Relaxed surfaces of Ca4ZrN4 (P-1)

Miller indices refer to the conventional cell with roughly a = 6.1 Å, b = 6.1 Å, c = 9.3 Å, alpha = 84.8°, beta = 70.8°, gamma = 68.5°. A slab's termination, or an adsorbate's site, needn't be the most stable one. Unless it was free, the lattice is the bulk crystal's, which may come from another functional.

A (01-1) slab (24 Ca, 24 N and 6 Zr atoms), relaxed in r2SCAN:
54
Lattice="6.1193 0 0 0.8122 10.3136 0 0 0 28.799" pbc="T T F"
Ca 6.146 7.899 7.526
Ca 4.399 3.736 7.979
N 5.155 5.89 8
N 5.212 9.814 8.404
Ca 2.93 9.528 8.504
Ca 1.059 5.012 8.683
N 2.012 7.359 8.736
N 6.112 2.799 9.137
Zr 3.784 6.431 9.454
Zr 5.391 0.844 9.639
N 3.095 4.476 9.907
Ca 2.064 2.31 10.445
N 1.801 10.307 10.473
Ca 0.799 8.009 10.757
N 4.622 7.331 11.103
Ca 5.125 3.612 11.233
N 4.251 1.279 11.347
Ca 3.768 9.506 11.638
Ca 2.396 5.12 12.282
N 1.14 3.029 12.623
Ca 0.234 0.718 12.742
N 1.369 7.166 12.926
Ca 5.212 6.603 13.243
Ca 3.276 1.989 13.48
N 4.36 4.32 13.486
N 3.029 10.075 13.917
Zr 6.068 3.439 14.328
Zr 2.285 8.179 14.471
N 5.325 1.544 14.882
N 3.994 7.298 15.313
Ca 5.077 9.63 15.319
Ca 3.142 5.016 15.556
N 0.865 4.453 15.873
Ca 1.187 0.587 16.057
N 1.094 8.589 16.176
Ca 5.957 6.499 16.517
Ca 4.585 2.113 17.161
N 3.29 0.027 17.452
Ca 3.228 8.007 17.566
N 3.731 4.288 17.696
Ca 1.435 3.61 18.042
N 0.433 1.312 18.326
Ca 6.289 9.309 18.354
N 5.258 7.143 18.892
Zr 2.15 0.461 19.16
Zr 4.569 5.188 19.345
N 2.241 8.82 19.662
N 6.341 4.259 20.063
Ca 1.175 6.607 20.116
Ca 5.423 2.091 20.295
N 3.141 1.805 20.395
N 3.198 5.729 20.799
Ca 3.954 7.883 20.82
Ca 2.207 3.72 21.273

A (100) slab (16 Ca, 16 N and 4 Zr atoms), relaxed in r2SCAN:
36
Lattice="6.1193 0 0 0.8869 9.2438 0 0 0 25.2716" pbc="T T F"
Ca 6.105 4.997 7.69
Ca 6.041 1.267 8.536
N 5.232 6.849 8.521
N 2.099 0.717 8.637
Ca 2.97 2.794 8.894
N 1.873 4.92 9.038
Zr 4.342 8.539 9.345
N 5.259 3.409 9.435
Ca 1.184 7.213 9.639
Ca 4.034 5.54 10.076
N 5.136 0.114 10.328
Zr 0.815 4.151 10.592
N 3.31 7.687 10.934
Ca 1.22 0.513 11.398
N 2.133 2.755 11.425
Ca 4.419 2.117 11.53
N 6.382 5.766 11.751
Ca 5.379 7.876 12.335
Ca 2.236 6.808 12.937
N 1.234 8.918 13.521
Ca 2.31 3.322 13.741
N 4.596 2.685 13.846
Ca 5.508 4.927 13.873
N 4.306 6.996 14.337
Zr 5.914 1.288 14.68
N 1.593 5.326 14.943
Ca 3.582 9.144 15.196
Ca 6.431 7.471 15.633
N 1.47 2.031 15.836
Zr 3.274 6.144 15.927
N 4.856 0.52 16.233
Ca 3.758 2.646 16.377
N 4.63 4.722 16.635
Ca 0.688 4.172 16.735
N 2.384 7.835 16.751
Ca 0.624 0.442 17.582

A (011) slab (24 Ca, 24 N and 6 Zr atoms), relaxed in r2SCAN:
54
Lattice="6.1193 0 0 -0.8211 10.5902 0 0 0 28.8315" pbc="T T F"
Ca 4.433 1.064 8.1
Ca 4.679 6.929 8.107
N 4.531 9.288 8.167
N 3.493 3.355 8.5
Ca 2.041 5.188 8.583
Ca 0.295 10.329 9.035
N -0.051 5.617 9.313
N 0.144 1.927 9.353
Zr 5.173 3.72 9.555
N 2.944 7.024 9.86
Zr 3.658 9.037 9.961
N 3.248 0.14 10.14
Ca 2.36 2.363 10.387
Ca 0.603 7.259 10.836
N 5.388 9.413 11.14
Ca 5.45 1.201 11.429
N 4.47 3.471 11.524
Ca 3.825 5.798 11.808
Ca 1.275 10.235 12.221
N 1.385 1.878 12.728
Ca 0.388 4.17 12.78
N -0.311 6.551 13.001
Ca 4.644 8.752 13.346
Ca 3.439 3.007 13.656
N 2.314 8.776 13.746
N 2.55 5.242 13.865
Zr 1.384 6.954 14.15
Zr 0.657 1.64 14.682
N 5.61 3.352 14.967
N 5.025 10.408 15.086
Ca 4.721 5.587 15.176
Ca 2.695 10.432 15.485
N 2.352 2.042 15.831
Ca 1.652 4.424 16.052
N 0.655 6.716 16.103
Ca -0.056 8.949 16.611
Ca 4.334 2.796 17.023
N 3.689 5.122 17.307
Ca 2.709 7.393 17.402
N 1.95 9.771 17.691
Ca 1.438 1.335 17.995
Ca -0.32 6.231 18.445
N 4.911 8.454 18.691
Zr 3.68 10.147 18.871
N 5.215 1.569 18.972
Zr 2.987 4.874 19.277
N 2.091 2.977 19.518
N 1.897 6.667 19.478
Ca 0.924 8.855 19.797
Ca -0.001 3.406 20.249
N 4.666 5.239 20.332
Ca 3.481 1.665 20.724
Ca 3.727 7.529 20.731
N 2.807 9.896 20.665

A (111) slab (24 Ca, 24 N and 6 Zr atoms), relaxed in r2SCAN:
54
Lattice="6.8877 0 0 1.5095 9.1598 0 0 0 28.9335" pbc="T T F"
Zr 1.63 0.828 7.696
Ca 5.037 0.464 8.092
N 3.216 2.004 8.14
N 6.883 1.903 8.219
Ca 5.182 3.575 8.735
Ca 1.516 3.739 8.853
N 6.695 5.36 9.164
N 3.263 8.708 9.173
Ca 4.913 6.966 9.699
Ca 1.487 7.077 9.698
N 6.598 8.653 10.242
Ca 3.249 1.159 10.563
Ca 6.785 1.336 10.67
N 3.16 6.023 11.002
N 4.956 3.007 11.103
N 1.642 2.969 11.203
Ca 6.738 4.656 11.395
Zr 3.3 4.116 11.763
Zr 6.601 8.318 12.351
Ca 3.134 7.771 12.719
N 3.42 0.24 12.997
N 6.731 0.302 12.963
N 6.688 6.378 13.033
Ca 1.683 1.901 13.476
Ca 5.013 2.062 13.542
N 3.324 3.865 13.854
Ca 1.467 5.416 14.45
Ca 4.996 5.537 14.483
N 3.139 7.087 15.08
Ca 8.338 8.89 15.391
Ca 4.78 9.051 15.457
N 1.534 1.553 15.936
N 6.663 4.574 15.9
N 5.11 1.491 15.971
Ca 3.329 3.181 16.215
Zr 6.749 2.634 16.583
Zr 3.163 6.836 17.171
Ca 6.613 6.296 17.539
N 4.821 7.983 17.731
N 1.508 7.945 17.831
N 3.303 4.929 17.931
Ca 5.056 0.456 18.263
Ca 1.705 0.633 18.371
N 6.753 2.299 18.691
Ca 4.976 3.876 19.236
Ca 1.55 3.986 19.234
N 3.2 2.244 19.761
N 6.656 5.592 19.77
Ca 4.947 7.213 20.08
Ca 1.281 7.377 20.199
N 6.468 9.049 20.714
Ca 6.805 1.328 20.841
N 3.247 8.948 20.793
Zr 3.324 0.964 21.237
